Relaxed structures from a DFT study of WF2 adsorbed on W(110)

They can include metastable forms and reference structures, such as a clean host or a free molecule. Learned potentials proposed many of the starting structures, and made any amorphous part.

A slab (F2W65), relaxed in rev-vdW-DF2 with the first 32 atoms held:
67
Lattice="10.9878 0 0 -3.6626 10.3594 0 0 0 22.5" pbc="T T F"
W 0 0 6
W 2.747 0 6
W 5.494 0 6
W 8.241 0 6
W -0.916 2.59 6
W 1.831 2.59 6
W 4.578 2.59 6
W 7.325 2.59 6
W -1.831 5.18 6
W 0.916 5.18 6
W 3.663 5.18 6
W 6.41 5.18 6
W -2.747 7.769 6
W 0 7.769 6
W 2.747 7.769 6
W 5.494 7.769 6
W 0.916 1.295 8.243
W 3.663 1.295 8.243
W 6.41 1.295 8.243
W 9.156 1.295 8.243
W 0 3.885 8.243
W 2.747 3.885 8.243
W 5.494 3.885 8.243
W 8.241 3.885 8.243
W -0.916 6.475 8.243
W 1.831 6.475 8.243
W 4.578 6.475 8.243
W 7.325 6.475 8.243
W -1.831 9.064 8.243
W 0.916 9.064 8.243
W 3.663 9.064 8.243
W 6.41 9.064 8.243
W 2.745 0.001 10.495
W 8.239 0.001 10.49
W 10.979 0.006 10.491
W 1.823 2.596 10.491
W 4.559 2.566 10.451
W 7.319 2.596 10.502
W 10.059 2.599 10.495
W 0.914 5.181 10.49
W 3.667 5.178 10.502
W 6.408 5.181 10.477
W 9.149 5.183 10.502
W -2.731 7.796 10.451
W 0.005 7.766 10.491
W 2.757 7.763 10.495
W 5.496 7.766 10.502
W 1.836 10.356 10.491
W 3.661 1.299 12.637
W -1.836 9.064 12.637
W 0.909 1.299 12.66
W 6.41 1.276 12.657
W 9.149 1.299 12.657
W -0.006 3.89 12.657
W 2.724 3.882 12.657
W 5.472 3.86 12.662
W -0.898 6.48 12.657
W 1.832 6.473 12.657
W 7.341 6.503 12.662
W 0.916 9.063 12.66
W 3.664 9.064 12.657
W 6.404 9.087 12.657
W 8.257 3.873 12.757
W 4.555 6.491 12.757
W 6.407 5.181 14.597
F 7.963 4.08 15.061
F 4.849 6.282 15.059

A slab (F2W65), relaxed in rev-vdW-DF2 with the first 32 atoms held:
67
Lattice="10.9878 0 0 -3.6626 10.3594 0 0 0 22.5" pbc="T T F"
W 0 0 6
W 2.747 0 6
W 5.494 0 6
W 8.241 0 6
W -0.916 2.59 6
W 1.831 2.59 6
W 4.578 2.59 6
W 7.325 2.59 6
W -1.831 5.18 6
W 0.916 5.18 6
W 3.663 5.18 6
W 6.41 5.18 6
W -2.747 7.769 6
W 0 7.769 6
W 2.747 7.769 6
W 5.494 7.769 6
W 0.916 1.295 8.243
W 3.663 1.295 8.243
W 6.41 1.295 8.243
W 9.156 1.295 8.243
W 0 3.885 8.243
W 2.747 3.885 8.243
W 5.494 3.885 8.243
W 8.241 3.885 8.243
W -0.916 6.475 8.243
W 1.831 6.475 8.243
W 4.578 6.475 8.243
W 7.325 6.475 8.243
W -1.831 9.064 8.243
W 0.916 9.064 8.243
W 3.663 9.064 8.243
W 6.41 9.064 8.243
W 0.009 0.026 10.454
W 1.836 2.597 10.496
W 4.577 2.583 10.494
W 7.33 2.586 10.484
W 10.068 2.596 10.487
W 0.914 5.182 10.491
W 3.657 5.18 10.491
W 6.398 5.167 10.474
W 9.152 5.185 10.492
W 5.498 7.745 10.488
W -2.745 7.791 10.488
W 0.003 7.768 10.489
W 2.755 7.765 10.497
W -0.911 10.353 10.499
W 1.833 10.354 10.491
W 4.581 10.356 10.491
W 0.907 1.293 12.638
W 5.502 3.866 12.629
W 3.659 1.287 12.66
W 6.411 1.287 12.66
W 9.144 1.32 12.666
W -0.001 3.884 12.66
W 2.743 3.881 12.653
W 8.256 3.861 12.669
W 7.351 6.426 12.711
W -0.903 6.464 12.668
W 1.818 6.473 12.652
W 4.574 6.476 12.722
W -1.829 9.051 12.67
W 0.925 9.062 12.662
W 3.668 9.09 12.661
W 6.403 9.106 12.684
W 6.435 7.637 14.73
F 4.698 6.746 14.984
F 7.801 8.17 15.89

A slab (F2W65), relaxed in rev-vdW-DF2 with the first 32 atoms held:
67
Lattice="10.9878 0 0 -3.6626 10.3594 0 0 0 22.5" pbc="T T F"
W 0 0 6
W 2.747 0 6
W 5.494 0 6
W 8.241 0 6
W -0.916 2.59 6
W 1.831 2.59 6
W 4.578 2.59 6
W 7.325 2.59 6
W -1.831 5.18 6
W 0.916 5.18 6
W 3.663 5.18 6
W 6.41 5.18 6
W -2.747 7.769 6
W 0 7.769 6
W 2.747 7.769 6
W 5.494 7.769 6
W 0.916 1.295 8.243
W 3.663 1.295 8.243
W 6.41 1.295 8.243
W 9.156 1.295 8.243
W 0 3.885 8.243
W 2.747 3.885 8.243
W 5.494 3.885 8.243
W 8.241 3.885 8.243
W -0.916 6.475 8.243
W 1.831 6.475 8.243
W 4.578 6.475 8.243
W 7.325 6.475 8.243
W -1.831 9.064 8.243
W 0.916 9.064 8.243
W 3.663 9.064 8.243
W 6.41 9.064 8.243
W 2.748 0 10.49
W 8.242 0 10.477
W 10.983 0.002 10.502
W -0.896 2.615 10.451
W 1.839 2.585 10.491
W 4.591 2.582 10.495
W 7.331 2.585 10.502
W 0.917 5.18 10.495
W 3.67 5.175 10.491
W 6.411 5.18 10.49
W 9.151 5.184 10.491
W 2.731 7.744 10.452
W -0.005 7.774 10.491
W 5.491 7.774 10.502
W 8.231 7.778 10.495
W 1.839 10.357 10.502
W 0.001 3.882 12.637
W 1.836 6.477 12.637
W 0.939 1.298 12.658
W 3.669 1.292 12.657
W 9.178 1.321 12.663
W 2.753 3.882 12.659
W 5.5 3.883 12.657
W 8.24 3.906 12.657
W -0.917 6.477 12.66
W 4.584 6.455 12.658
W 7.323 6.477 12.658
W 3.647 9.039 12.665
W -1.832 9.067 12.658
W 0.898 9.06 12.658
W 6.393 1.31 12.757
W 6.432 9.052 12.757
W 8.243 0.004 14.6
F 6.689 1.109 15.062
F 6.138 9.271 15.071
